Relaxed structures: Im-3m Na(110) on I4/mmm Mn3Ga(112)

4 cells of Na(110) on 2 of Mn3Ga(112), with [1-1-1] along [1-31]; the film is strained by +1.4% and −3.0% in the plane and +0.7% along its normal. The learned potential PET-MAD placed the film on the substrate, for up to three pairs of terminations. DFT then relaxed up to 6 Å on each side of the interface, with the rest of the substrate held and the rest of the film rigid, and the same atoms of each slab alone.

The interface (12 Ga, 36 Mn and 16 Na atoms), relaxed in r2SCAN+rVV10:
64
Lattice="4.525 5.3775 0 -4.525 5.3775 0 0 0 35.84" pbc="T T F"
Mn 1.061 2.689 6.659
Mn -1.201 4.033 6.659
Mn 3.324 4.033 6.659
Ga -3.463 5.378 6.659
Ga 1.061 5.378 6.659
Mn -1.201 6.722 6.659
Mn 3.324 6.722 6.659
Mn 1.061 8.066 6.659
Mn 0.397 1.344 8.821
Ga -1.866 2.689 8.821
Mn 0.397 4.033 8.821
Mn -1.866 5.378 8.821
Mn 2.659 5.378 8.821
Mn 0.397 6.722 8.821
Ga -1.866 8.066 8.821
Mn 0.397 9.411 8.821
Mn -0.268 2.689 10.984
Mn -2.531 4.033 10.984
Mn 1.994 4.033 10.984
Ga -0.268 5.378 10.984
Ga 4.257 5.378 10.984
Mn -2.531 6.722 10.984
Mn 1.994 6.722 10.984
Mn -0.268 8.066 10.984
Mn -0.943 1.346 13.137
Ga 1.318 2.689 13.138
Mn -0.944 4.036 13.14
Mn -3.204 5.381 13.149
Mn 1.322 5.375 13.145
Mn -0.945 6.719 13.13
Ga 1.322 8.067 13.136
Mn -0.944 9.413 13.129
Mn 0.634 1.355 15.299
Mn -1.605 2.69 15.314
Mn 0.634 4.027 15.295
Ga -1.617 5.379 15.301
Ga 2.917 5.381 15.288
Mn 0.639 6.717 15.267
Mn -1.603 8.066 15.28
Mn 0.639 9.413 15.277
Ga -0.002 8.055 17.439
Mn -2.262 4.034 17.538
Mn 2.286 4.032 17.474
Mn -4.517 5.369 17.515
Mn -0.006 5.385 17.506
Mn -2.275 6.729 17.499
Mn 2.241 6.713 17.493
Ga 0 2.694 17.563
Na -0.969 1.505 20.233
Na 1.19 4.23 20.258
Na -2.118 5.584 20.317
Na 0.112 8.314 20.255
Na 1.802 2.235 23.266
Na -1.6 3.544 23.252
Na 4.065 4.922 23.26
Na 0.653 6.249 23.251
Na -1.062 1.541 26.142
Na 1.201 4.23 26.142
Na -2.193 5.574 26.142
Na 0.069 8.263 26.142
Na 1.767 2.217 29.119
Na -1.627 3.562 29.119
Na 4.029 4.906 29.119
Na 0.635 6.25 29.119

The slab of I4/mmm Mn3Ga(112) alone (12 Ga and 36 Mn atoms), relaxed in r2SCAN+rVV10:
48
Lattice="4.525 5.3775 0 -4.525 5.3775 0 0 0 24" pbc="T T F"
Mn 1.061 2.689 6.593
Mn -1.201 4.033 6.593
Mn 3.324 4.033 6.593
Ga -3.463 5.378 6.593
Ga 1.061 5.378 6.593
Mn -1.201 6.722 6.593
Mn 3.324 6.722 6.593
Mn 1.061 8.066 6.593
Mn 0.397 1.344 8.756
Ga -1.866 2.689 8.756
Mn 0.397 4.033 8.756
Mn -1.866 5.378 8.756
Mn 2.659 5.378 8.756
Mn 0.397 6.722 8.756
Ga -1.866 8.066 8.756
Mn 0.397 9.411 8.756
Mn -0.268 2.689 10.919
Mn -2.531 4.033 10.919
Mn 1.994 4.033 10.919
Ga -0.268 5.378 10.919
Ga 4.257 5.378 10.919
Mn -2.531 6.722 10.919
Mn 1.994 6.722 10.919
Mn -0.268 8.066 10.919
Mn -0.946 1.344 13.066
Ga 1.322 2.688 13.068
Mn -0.946 4.032 13.067
Mn -3.203 5.377 13.083
Mn 1.322 5.377 13.083
Mn -0.946 6.722 13.066
Ga 1.322 8.066 13.068
Mn -0.946 9.41 13.067
Mn 0.633 1.351 15.215
Mn -1.6 2.688 15.247
Mn 0.634 4.025 15.215
Ga -1.622 5.377 15.23
Ga 2.903 5.377 15.23
Mn 0.633 6.728 15.215
Mn -1.6 8.065 15.247
Mn 0.634 9.402 15.215
Mn -4.521 5.376 17.407
Mn 0.004 5.376 17.407
Ga -0.02 2.687 17.47
Mn -2.275 4.029 17.478
Mn 2.25 4.029 17.478
Mn -2.275 6.724 17.478
Mn 2.25 6.723 17.478
Ga -0.02 8.065 17.47

The strained slab of Im-3m Na(110) alone (16 Na atoms), relaxed in r2SCAN+rVV10:
16
Lattice="4.525 5.3775 0 -4.525 5.3775 0 0 0 22.4" pbc="T T F"
Na -0.956 1.582 6.926
Na 1.301 4.277 6.922
Na -2.085 5.633 6.922
Na 0.182 8.318 6.925
Na 1.816 2.244 9.695
Na -1.571 3.594 9.691
Na 4.082 4.929 9.697
Na 0.693 6.28 9.695
Na -1.07 1.543 12.648
Na 1.192 4.232 12.648
Na -2.202 5.576 12.648
Na 0.061 8.265 12.648
Na 1.758 2.219 15.624
Na -1.636 3.564 15.624
Na 4.02 4.908 15.624
Na 0.627 6.252 15.624
